Relaxed structures from a DFT study of these cases:
- the reaction Al(Me2amd)2* + F* + H(Me2amd)(g) → Al(Me2amd)3* + HF(g) (Me2amd = N,N'-dimethylacetamidinate) at a top Al atom (originally bonded to 4 F and 2 O) on amorphous AlOF
- the reaction Al(Me2amd)3* → Al vacancy + Al(Me2amd)3(g) (Me2amd = N,N'-dimethylacetamidinate) at a top Al atom (originally bonded to 4 F and 2 O) on amorphous AlOF
- the reaction Al* + 3 F* → Al vacancy + AlF3(g) at a top Al atom (originally bonded to 4 F and 2 O) on amorphous AlOF
- the reaction Al* + 3 F* + 3 H(Me2amd)(g) → Al vacancy + Al(Me2amd)3(g) + 3 HF(g) (Me2amd = N,N'-dimethylacetamidinate) at a top Al atom (originally bonded to 4 F and 2 O) on amorphous AlOF
- the vacancy left by removing a top Al atom (originally bonded to 4 F and 2 O) and 3 F on amorphous AlOF
- a top Al atom (originally bonded to 4 F and 2 O) carrying 2 Me2amd (the surface has 2 F fewer; Me2amd = N,N'-dimethylacetamidinate) on amorphous AlOF
- a top Al atom (originally bonded to 4 F and 2 O) carrying 3 Me2amd (the surface has 3 F fewer; Me2amd = N,N'-dimethylacetamidinate) on amorphous AlOF

They can include metastable forms and reference structures, such as a clean host or a free molecule. Learned potentials proposed many of the starting structures, and made any amorphous part.

A slab (Al36C12F33H27N6O36), relaxed in r2SCAN+rVV10 with the first 50 atoms held:
150
Lattice="11.8 0 0 0 11.8 0 0 0 30" pbc="T T F"
F 10.697 7.894 6
F 9.956 0.698 6.312
F 0.081 10.541 6.388
F 7.578 2.884 6.626
F 10.168 3.12 6.922
Al 11.182 9.065 7.038
F 0.736 4.896 7.112
F 4.406 11.67 7.09
F 0.494 1.266 7.216
F 5.581 4.692 7.21
Al 8.903 1.732 7.39
Al 10.992 11.716 7.613
F 3.149 5.864 7.743
O 7.801 0.434 7.751
O 10.007 10.14 7.834
Al 11.315 3.894 7.93
F 7.989 8.231 7.868
F 2.638 10.022 7.952
Al 6.657 3.512 8.078
O 0.449 8.503 8.326
O 5.63 2.116 8.474
Al 1.987 4.706 8.517
Al 3.735 11.307 8.586
O 10.121 1.186 8.706
Al 4.669 5.369 8.722
Al 6.506 0.613 8.793
F 8.25 3.054 8.789
O 0.904 3.211 8.783
F 10.396 4.955 8.819
Al 1.187 1.349 8.881
O 0.516 11.398 8.9
O 2.969 1.115 9.017
O 3.532 3.892 8.958
O 5.281 7.063 9.12
Al 8.951 9.459 9.069
Al 6.886 7.761 9.151
Al 1.305 9.852 9.228
F 1.041 6.029 9.378
O 5.343 11.234 9.398
Al 4.187 2.355 9.492
O 6.14 4.533 9.494
Al 11.675 7.544 9.806
O 9.956 8.141 9.762
O 7.263 9.385 9.835
O 7.86 6.577 10.014
F 2.766 10.49 10.148
Al 9.255 0.782 10.188
F 3.42 5.972 10.242
F 9.342 10.8 10.253
O 7.462 0.971 10.381
F 0.705 1.548 10.619
O 0.723 8.895 10.685
Al 6.946 5.19 10.841
Al 5.997 10.339 10.846
Al 4.507 7.243 10.912
Al 9.283 7.141 11.049
O 4.914 2.056 11.058
O 5.003 8.92 11.07
O 10.952 6.421 11.261
Al 6.701 2.198 11.491
F 2.277 3.386 11.506
O 10.034 1.18 11.633
O 7.412 3.759 11.654
O 5.743 6.166 11.721
O 4.715 11.155 11.976
F 7.393 10.288 12.106
F 2.543 1.07 12.226
Al 0.945 2.207 12.216
F 11.592 3.671 12.178
O 3.282 7.804 12.185
Al 3.766 9.621 12.288
Al 0.552 9.376 12.358
Al 4.529 1.036 12.576
Al 11.667 5.45 12.579
O 8.812 7.822 12.611
O 10.735 10.098 12.741
O 2.04 10.254 12.805
Al 10.499 0.138 12.892
O 1.609 5.443 12.884
O 6.288 1.313 12.984
Al 2.891 4.122 13.032
F 0.799 7.851 13.118
Al 8.823 9.746 13.13
O 0.344 0.804 13.216
F 4.084 2.844 13.328
Al 2.618 6.802 13.435
Al 5.689 5.975 13.478
O 3.977 5.444 13.576
O 8.955 11.552 13.742
F 1.658 2.989 13.769
Al 1.917 11.766 13.752
F 4.471 9.47 13.94
F 8.247 2.434 13.955
O 7.403 5.435 13.973
F 3.633 0.447 14.128
Al 7.47 0.703 14.146
O 6.076 7.514 14.188
N 10.862 5.662 14.286
Al 7.906 7.274 14.259
O 7.9 9.101 14.471
F 6.353 11.046 14.462
H 10.743 7.745 14.577
Al 6.091 9.264 14.729
Al 8.078 4 14.857
F 2.56 7.281 15.029
N 10.119 3.624 15.064
C 11.021 4.556 15.092
C 11.198 6.885 15.066
H 0.46 7.082 15.176
H 11.307 1.877 15.299
F 1.446 11.441 15.321
H 9.599 1.698 15.721
N 6.4 3.253 15.69
H 4.416 4.031 15.72
C 10.45 2.373 15.762
H 1.152 5.232 15.802
H 5.713 5.231 15.819
N 7.255 1.128 15.982
H 0.852 3.493 15.996
C 0.399 4.481 16.029
C 5.409 4.23 16.128
H 10.756 6.798 16.053
N 8.458 7.112 16.133
H 9.468 8.956 16.073
C 6.338 2.064 16.273
F 5.751 9.246 16.37
N 8.279 4.835 16.646
H 8.358 11.299 16.632
H 10.694 2.544 16.814
C 8.902 8.364 16.782
C 7.466 0.045 16.943
H 4.303 2.148 16.923
C 8.29 6.11 17.004
H 6.649 11.123 16.994
H 0.057 4.642 17.058
H 8.061 8.974 17.118
H 5.325 4.277 17.219
C 5.256 1.751 17.269
H 8.497 2.87 17.326
H 5.15 0.678 17.402
H 9.561 8.154 17.625
C 8.296 3.857 17.732
H 7.653 0.446 17.944
H 5.462 2.202 18.244
H 7.343 3.791 18.27
H 9.077 4.078 18.463
C 8.102 6.445 18.467
H 7.655 7.429 18.577
H 7.45 5.717 18.943
H 9.048 6.439 19.016

A slab (Al36C12F33H27N6O36), relaxed in r2SCAN+rVV10 with the first 50 atoms held:
150
Lattice="11.8 0 0 0 11.8 0 0 0 30" pbc="T T F"
F 10.697 7.894 6
F 9.956 0.698 6.312
F 0.081 10.541 6.388
F 7.578 2.884 6.626
F 10.168 3.12 6.922
Al 11.182 9.065 7.038
F 0.736 4.896 7.112
F 4.406 11.67 7.09
F 0.494 1.266 7.216
F 5.581 4.692 7.21
Al 8.903 1.732 7.39
Al 10.992 11.716 7.613
F 3.149 5.864 7.743
O 7.801 0.434 7.751
O 10.007 10.14 7.834
Al 11.315 3.894 7.93
F 7.989 8.231 7.868
F 2.638 10.022 7.952
Al 6.657 3.512 8.078
O 0.449 8.503 8.326
O 5.63 2.116 8.474
Al 1.987 4.706 8.517
Al 3.735 11.307 8.586
O 10.121 1.186 8.706
Al 4.669 5.369 8.722
Al 6.506 0.613 8.793
F 8.25 3.054 8.789
O 0.904 3.211 8.783
F 10.396 4.955 8.819
Al 1.187 1.349 8.881
O 0.516 11.398 8.9
O 2.969 1.115 9.017
O 3.532 3.892 8.958
O 5.281 7.063 9.12
Al 8.951 9.459 9.069
Al 6.886 7.761 9.151
Al 1.305 9.852 9.228
F 1.041 6.029 9.378
O 5.343 11.234 9.398
Al 4.187 2.355 9.492
O 6.14 4.533 9.494
Al 11.675 7.544 9.806
O 9.956 8.141 9.762
O 7.263 9.385 9.835
O 7.86 6.577 10.014
F 2.766 10.49 10.148
Al 9.255 0.782 10.188
F 3.42 5.972 10.242
F 9.342 10.8 10.253
O 7.462 0.971 10.381
F 0.802 1.614 10.614
O 0.711 8.913 10.684
Al 6.986 5.163 10.901
Al 4.457 7.225 10.867
Al 5.991 10.285 10.876
Al 9.277 7.069 11.015
O 4.916 8.904 10.976
O 4.871 1.998 11.081
O 10.989 6.46 11.191
Al 6.624 2.125 11.535
O 10.236 1.305 11.583
O 7.361 3.634 11.624
O 5.664 6.131 11.686
Al 0.059 2.224 12.044
O 3.082 7.834 12.032
O 4.688 11.096 12.022
F 11.12 3.861 12.089
Al 3.657 9.602 12.147
F 2.63 0.909 12.18
F 8.379 5.807 12.277
O 7.151 10.001 12.335
Al 0.542 9.383 12.352
O 9.104 8.078 12.497
Al 4.419 0.992 12.571
F 1.535 3.082 12.642
Al 11.457 5.615 12.663
O 10.774 10.213 12.661
Al 8.915 9.809 12.847
O 2.015 10.258 12.801
Al 10.494 0.148 12.919
O 6.249 1.228 13.065
O 1.366 5.497 13.104
O 0.262 0.884 13.233
F 3.879 2.952 13.327
F 0.603 7.919 13.251
Al 5.542 6 13.433
Al 2.452 6.91 13.383
O 8.86 11.603 13.465
Al 1.907 0.052 13.649
Al 2.677 4.22 13.597
O 3.804 5.675 13.569
H 8.663 3.623 13.719
F 4.68 9.034 13.659
Al 6.44 9.117 13.718
Al 8.619 6.875 13.798
O 6.72 7.357 13.827
O 10.275 5.965 13.918
Al 7.238 0.241 14.123
F 3.619 0.478 14.179
H 11.163 3.216 14.263
F 6.34 4.801 14.276
F 8.236 9.314 14.453
H 9.151 2.249 14.741
C 8.59 3.197 14.722
F 6.243 10.645 14.659
H 7.541 2.973 14.891
F 2.561 7.61 14.907
H 0.845 2.596 15.038
C 11.731 3.157 15.192
F 1.373 11.457 15.196
N 2.475 4.144 15.494
H 4.502 3.627 15.578
F 7.493 0.753 15.689
N 9.117 4.13 15.676
N 0.186 4.48 15.755
Al 10.37 5.593 15.758
N 8.69 6.998 15.77
H 11.1 2.595 15.887
C 1.441 4.729 16.107
C 3.771 4.159 16.183
H 6.945 5.932 16.181
N 10.824 7.497 16.224
H 1.036 8.055 16.157
H 11.728 9.413 16.159
H 4.146 5.175 16.343
C 9.589 7.882 16.335
H 6.748 7.675 16.387
C 7.44 6.839 16.524
C 0.101 8.415 16.569
H 9.66 9.99 16.617
C 8.987 4.072 16.996
H 2.381 6.432 17.036
H 8.108 9.279 17.049
H 7.684 2.369 17.107
H 3.699 3.653 17.149
C 9.18 9.119 17.067
C 1.672 5.64 17.271
N 9.737 5.015 17.561
H 0.73 6.057 17.616
H 7.654 6.736 17.59
H 0.201 8.512 17.656
C 8.113 3.13 17.753
H 2.091 5.046 18.089
H 9.527 9.068 18.102
H 7.308 3.69 18.239
H 8.683 2.645 18.549
C 9.737 5.259 18.976
H 10.317 6.161 19.183
H 8.73 5.418 19.387
H 10.193 4.442 19.55

A slab (Al36C12F33H27N6O36), relaxed in r2SCAN+rVV10 with the first 50 atoms held:
150
Lattice="11.8 0 0 0 11.8 0 0 0 30" pbc="T T F"
F 10.697 7.894 6
F 9.956 0.698 6.312
F 0.081 10.541 6.388
F 7.578 2.884 6.626
F 10.168 3.12 6.922
Al 11.182 9.065 7.038
F 0.736 4.896 7.112
F 4.406 11.67 7.09
F 0.494 1.266 7.216
F 5.581 4.692 7.21
Al 8.903 1.732 7.39
Al 10.992 11.716 7.613
F 3.149 5.864 7.743
O 7.801 0.434 7.751
O 10.007 10.14 7.834
Al 11.315 3.894 7.93
F 7.989 8.231 7.868
F 2.638 10.022 7.952
Al 6.657 3.512 8.078
O 0.449 8.503 8.326
O 5.63 2.116 8.474
Al 1.987 4.706 8.517
Al 3.735 11.307 8.586
O 10.121 1.186 8.706
Al 4.669 5.369 8.722
Al 6.506 0.613 8.793
F 8.25 3.054 8.789
O 0.904 3.211 8.783
F 10.396 4.955 8.819
Al 1.187 1.349 8.881
O 0.516 11.398 8.9
O 2.969 1.115 9.017
O 3.532 3.892 8.958
O 5.281 7.063 9.12
Al 8.951 9.459 9.069
Al 6.886 7.761 9.151
Al 1.305 9.852 9.228
F 1.041 6.029 9.378
O 5.343 11.234 9.398
Al 4.187 2.355 9.492
O 6.14 4.533 9.494
Al 11.675 7.544 9.806
O 9.956 8.141 9.762
O 7.263 9.385 9.835
O 7.86 6.577 10.014
F 2.766 10.49 10.148
Al 9.255 0.782 10.188
F 3.42 5.972 10.242
F 9.342 10.8 10.253
O 7.462 0.971 10.381
F 0.769 1.549 10.592
O 0.723 8.905 10.687
Al 6.979 5.166 10.908
Al 4.464 7.224 10.88
Al 6.004 10.293 10.88
Al 9.272 7.084 11.029
O 4.934 8.903 11.004
O 4.887 2.017 11.064
O 10.975 6.454 11.193
Al 6.639 2.151 11.511
O 10.237 1.307 11.578
O 7.407 3.642 11.607
O 5.626 6.093 11.71
Al 0.051 2.246 11.992
F 11.057 3.848 11.987
O 4.696 11.118 12.005
O 3.129 7.834 12.086
F 2.644 0.944 12.154
Al 3.682 9.619 12.17
F 8.354 5.827 12.3
Al 0.554 9.402 12.348
O 7.163 10.028 12.344
F 1.542 3.178 12.355
Al 4.443 1.014 12.541
O 9.094 8.09 12.519
Al 11.423 5.523 12.625
O 10.794 10.239 12.666
O 2.026 10.288 12.785
Al 10.521 0.175 12.921
Al 8.923 9.828 12.868
O 6.254 1.268 13.033
O 1.338 5.549 13.091
O 0.286 0.955 13.236
F 3.852 3.005 13.243
F 0.619 7.961 13.27
Al 2.433 6.941 13.422
Al 2.592 4.216 13.505
Al 5.505 6.004 13.466
O 8.892 11.626 13.48
Al 1.928 0.093 13.606
O 3.752 5.656 13.697
F 4.687 9.184 13.731
Al 8.566 6.874 13.813
O 6.651 7.414 13.813
Al 6.45 9.197 13.754
O 10.264 5.969 13.9
H 9.634 3.385 13.97
Al 7.309 0.397 14.117
F 3.64 0.518 14.151
F 6.402 4.825 14.25
F 8.238 9.332 14.481
F 6.363 10.797 14.707
H 10.384 2.014 14.819
C 10.222 3.095 14.844
N 11.501 3.837 14.841
F 2.528 7.711 14.911
N 1.978 3.524 15.172
F 1.427 11.49 15.172
F 7.688 1.227 15.507
C 0.722 3.247 15.5
Al 11.012 5.742 15.539
H 4.012 3.346 15.642
H 9.592 3.276 15.717
N 8.511 6.958 15.754
H 0.831 8.373 15.936
C 3.051 3.031 16.047
N 10.68 7.638 15.97
H 11.408 9.63 15.987
H 3.06 1.941 16.11
H 6.747 5.917 16.142
H 0.706 1.266 16.322
C 9.422 7.795 16.307
H 6.569 7.656 16.365
C 11.667 8.635 16.361
H 2.689 5.896 16.452
C 7.256 6.811 16.492
C 0.452 2.288 16.622
H 11.211 2.324 16.932
N 0.666 5.7 16.9
H 9.505 9.799 17.021
H 2.956 3.444 17.054
N 10.386 5.068 17.239
H 8.423 4.414 17.264
C 2.006 6.084 17.277
C 9.018 8.86 17.283
H 7.946 9.023 17.306
H 1.084 2.531 17.476
H 2.076 7.153 17.501
H 11.772 8.705 17.451
H 7.451 6.696 17.56
C 11.585 5.261 17.789
C 9.27 4.49 17.944
H 2.354 5.526 18.151
H 9.483 3.48 18.313
H 9.359 8.595 18.289
H 8.95 5.098 18.8
C 0.095 5.028 19.233
H 0.887 4.284 19.343
H 0.458 5.95 19.692
H 11.02 4.683 19.778

A slab (Al36C12F33H27N6O36), relaxed in r2SCAN+rVV10 with the first 50 atoms held:
150
Lattice="11.8 0 0 0 11.8 0 0 0 30" pbc="T T F"
F 10.697 7.894 6
F 9.956 0.698 6.312
F 0.081 10.541 6.388
F 7.578 2.884 6.626
F 10.168 3.12 6.922
Al 11.182 9.065 7.038
F 0.736 4.896 7.112
F 4.406 11.67 7.09
F 0.494 1.266 7.216
F 5.581 4.692 7.21
Al 8.903 1.732 7.39
Al 10.992 11.716 7.613
F 3.149 5.864 7.743
O 7.801 0.434 7.751
O 10.007 10.14 7.834
Al 11.315 3.894 7.93
F 7.989 8.231 7.868
F 2.638 10.022 7.952
Al 6.657 3.512 8.078
O 0.449 8.503 8.326
O 5.63 2.116 8.474
Al 1.987 4.706 8.517
Al 3.735 11.307 8.586
O 10.121 1.186 8.706
Al 4.669 5.369 8.722
Al 6.506 0.613 8.793
F 8.25 3.054 8.789
O 0.904 3.211 8.783
F 10.396 4.955 8.819
Al 1.187 1.349 8.881
O 0.516 11.398 8.9
O 2.969 1.115 9.017
O 3.532 3.892 8.958
O 5.281 7.063 9.12
Al 8.951 9.459 9.069
Al 6.886 7.761 9.151
Al 1.305 9.852 9.228
F 1.041 6.029 9.378
O 5.343 11.234 9.398
Al 4.187 2.355 9.492
O 6.14 4.533 9.494
Al 11.675 7.544 9.806
O 9.956 8.141 9.762
O 7.263 9.385 9.835
O 7.86 6.577 10.014
F 2.766 10.49 10.148
Al 9.255 0.782 10.188
F 3.42 5.972 10.242
F 9.342 10.8 10.253
O 7.462 0.971 10.381
F 0.778 1.461 10.631
O 0.869 8.814 10.708
Al 4.542 7.196 10.789
Al 5.938 10.287 10.776
Al 7.096 5.224 11.024
O 4.904 1.951 11.066
O 4.89 8.889 11.078
O 11.042 6.427 11.184
Al 9.26 7.07 11.162
Al 6.666 2.162 11.46
F 2.417 3.304 11.532
O 10.012 1.112 11.676
O 7.359 3.65 11.691
O 5.594 6.087 11.688
F 11.722 3.513 11.921
F 7.222 10.429 12.095
O 4.789 11.095 12.08
F 2.635 0.978 12.239
Al 1.078 2.141 12.203
Al 11.703 5.264 12.313
O 8.264 6.013 12.296
Al 0.795 9.281 12.379
Al 3.949 9.554 12.515
Al 4.547 1.01 12.607
O 3.624 7.598 12.622
O 9.25 8.201 12.664
Al 10.661 0.065 12.838
O 1.606 5.374 12.803
O 2.26 10.134 12.899
O 11.167 10.131 12.888
O 6.421 1.204 12.993
Al 2.916 4.062 13.096
O 0.46 0.776 13.223
F 4.149 2.776 13.347
Al 5.037 6.484 13.268
F 0.932 7.8 13.285
Al 7.441 11.651 13.323
Al 2.409 6.712 13.636
F 10.836 5.236 13.724
Al 8.158 7.069 13.704
O 9.122 11.303 13.681
F 1.687 2.951 13.777
Al 9.635 9.517 13.778
Al 1.979 11.687 13.797
O 3.831 5.37 13.851
O 6.302 7.384 14.032
F 4.747 9.372 14.134
F 3.687 0.399 14.179
H 8.054 3.972 14.174
F 6.639 10.788 14.586
H 6.617 4.806 14.738
O 8.203 8.704 14.813
Al 6.398 8.972 14.89
C 7.659 4.587 14.99
N 8.398 5.834 15.131
F 2.533 7.25 15.215
F 1.527 11.278 15.347
F 10.37 9.61 15.41
H 10.024 3.763 15.674
H 0.329 6.264 15.732
C 9.541 5.846 15.802
H 7.633 4.012 15.919
N 10.168 7.012 15.942
H 0.21 7.96 16.172
C 11.569 6.979 16.336
C 10.062 4.573 16.401
H 4.198 8.121 16.505
Al 9.142 8.624 16.475
N 5.994 9.183 16.683
H 11.08 4.674 16.762
H 9.711 11.422 17.034
C 4.639 8.884 17.145
H 3.974 9.753 17.104
N 8.017 10.221 17.058
H 9.425 4.296 17.247
H 8.221 0.52 17.325
C 6.74 10.095 17.349
H 6.655 6.424 17.42
H 11.719 6.723 17.393
C 8.747 11.386 17.542
N 8.291 7.567 17.944
H 5.296 11.571 17.915
H 0.053 9.869 18.057
H 4.642 8.493 18.167
N 10.106 8.773 18.163
C 7.261 6.629 18.301
C 6.06 10.945 18.382
H 8.949 11.341 18.618
H 7.663 5.67 18.656
C 9.262 7.938 18.764
C 11.285 9.299 18.792
H 6.758 11.578 18.919
H 6.588 7.012 19.081
H 5.544 10.307 19.101
H 0.147 8.511 19.177
H 11.054 9.973 19.628
H 10.262 6.758 20.231
C 9.433 7.469 20.174
H 8.536 6.981 20.549
H 9.686 8.306 20.827

A slab (Al36C12F33H27N6O36), relaxed in r2SCAN+rVV10 with the first 50 atoms held:
150
Lattice="11.8 0 0 0 11.8 0 0 0 30" pbc="T T F"
F 10.697 7.894 6
F 9.956 0.698 6.312
F 0.081 10.541 6.388
F 7.578 2.884 6.626
F 10.168 3.12 6.922
Al 11.182 9.065 7.038
F 0.736 4.896 7.112
F 4.406 11.67 7.09
F 0.494 1.266 7.216
F 5.581 4.692 7.21
Al 8.903 1.732 7.39
Al 10.992 11.716 7.613
F 3.149 5.864 7.743
O 7.801 0.434 7.751
O 10.007 10.14 7.834
Al 11.315 3.894 7.93
F 7.989 8.231 7.868
F 2.638 10.022 7.952
Al 6.657 3.512 8.078
O 0.449 8.503 8.326
O 5.63 2.116 8.474
Al 1.987 4.706 8.517
Al 3.735 11.307 8.586
O 10.121 1.186 8.706
Al 4.669 5.369 8.722
Al 6.506 0.613 8.793
F 8.25 3.054 8.789
O 0.904 3.211 8.783
F 10.396 4.955 8.819
Al 1.187 1.349 8.881
O 0.516 11.398 8.9
O 2.969 1.115 9.017
O 3.532 3.892 8.958
O 5.281 7.063 9.12
Al 8.951 9.459 9.069
Al 6.886 7.761 9.151
Al 1.305 9.852 9.228
F 1.041 6.029 9.378
O 5.343 11.234 9.398
Al 4.187 2.355 9.492
O 6.14 4.533 9.494
Al 11.675 7.544 9.806
O 9.956 8.141 9.762
O 7.263 9.385 9.835
O 7.86 6.577 10.014
F 2.766 10.49 10.148
Al 9.255 0.782 10.188
F 3.42 5.972 10.242
F 9.342 10.8 10.253
O 7.462 0.971 10.381
F 0.761 1.509 10.644
O 0.761 8.891 10.707
Al 6.006 10.325 10.835
Al 4.489 7.226 10.882
Al 7.059 5.199 10.972
Al 9.275 7.02 11.022
O 4.901 1.974 11.077
O 5.033 8.893 11.135
O 11.003 6.416 11.176
Al 6.665 2.137 11.484
F 2.282 3.409 11.514
O 10.042 1.218 11.628
O 7.333 3.654 11.715
O 5.568 6.004 11.692
O 4.736 11.138 12.05
F 11.588 3.591 12.071
Al 1.001 2.233 12.211
O 3.262 7.817 12.238
O 9.017 8.382 12.152
F 7.31 10.437 12.195
F 2.593 1.087 12.272
Al 3.81 9.595 12.35
Al 11.593 5.357 12.429
O 8.312 6.024 12.354
Al 0.609 9.41 12.365
Al 4.517 1.037 12.6
O 1.49 5.484 12.831
O 10.888 10.258 12.773
Al 10.6 0.237 12.886
O 2.107 10.266 12.867
Al 9.014 9.895 13.009
O 6.337 1.301 13.091
Al 2.803 4.201 13.051
O 0.409 0.878 13.272
F 4.078 2.967 13.306
Al 8.008 7.454 13.28
F 0.719 7.927 13.261
Al 5.377 6.015 13.407
Al 2.372 6.906 13.454
O 3.729 5.567 13.704
O 6.276 7.476 13.736
O 9.013 11.598 13.694
F 1.633 3.056 13.785
H 7.884 3.262 13.805
Al 1.951 11.789 13.796
F 10.734 5.508 13.859
F 4.645 9.388 14.032
Al 7.436 0.455 14.141
F 3.679 0.493 14.18
O 8.124 8.981 14.323
H 8.811 4.524 14.536
Al 6.319 9.038 14.601
C 8.448 3.513 14.708
F 6.142 5.074 14.682
H 9.312 2.853 14.816
F 6.47 10.877 14.773
F 2.464 7.469 15.038
F 1.54 11.429 15.376
H 9.677 6.013 15.757
N 7.81 1.145 15.864
N 7.627 3.463 15.931
H 3.533 5.443 16.036
H 8.674 11.073 16.21
N 7.799 6.807 16.276
Al 6.815 5.134 16.379
N 6.17 8.466 16.419
C 7.394 2.278 16.455
C 9.233 6.586 16.57
H 9.768 7.536 16.615
H 4.47 9.644 16.685
C 8.14 0.038 16.774
C 7.209 7.826 16.946
C 3.764 5.612 17.083
H 7.26 11.368 17.223
N 5.172 5.351 17.299
H 3.493 6.651 17.29
C 5.287 9.245 17.287
H 9.401 6.039 17.505
H 8.801 0.382 17.572
H 3.136 4.953 17.69
H 6.124 1.217 17.806
C 6.64 2.174 17.752
H 5.898 2.964 17.822
H 5.793 10.08 17.783
H 4.846 8.61 18.06
C 7.698 8.244 18.304
H 7.967 9.304 18.307
N 7.031 5.096 18.42
C 5.735 5.33 18.51
H 7.308 2.251 18.613
H 8.545 7.658 18.64
H 6.884 8.123 19.024
H 8.826 4.476 19.24
C 7.87 4.884 19.569
H 4.204 6.284 19.648
C 4.964 5.513 19.774
H 4.439 4.586 20.023
H 8.083 5.81 20.121
H 7.438 4.171 20.282
H 5.614 5.772 20.607
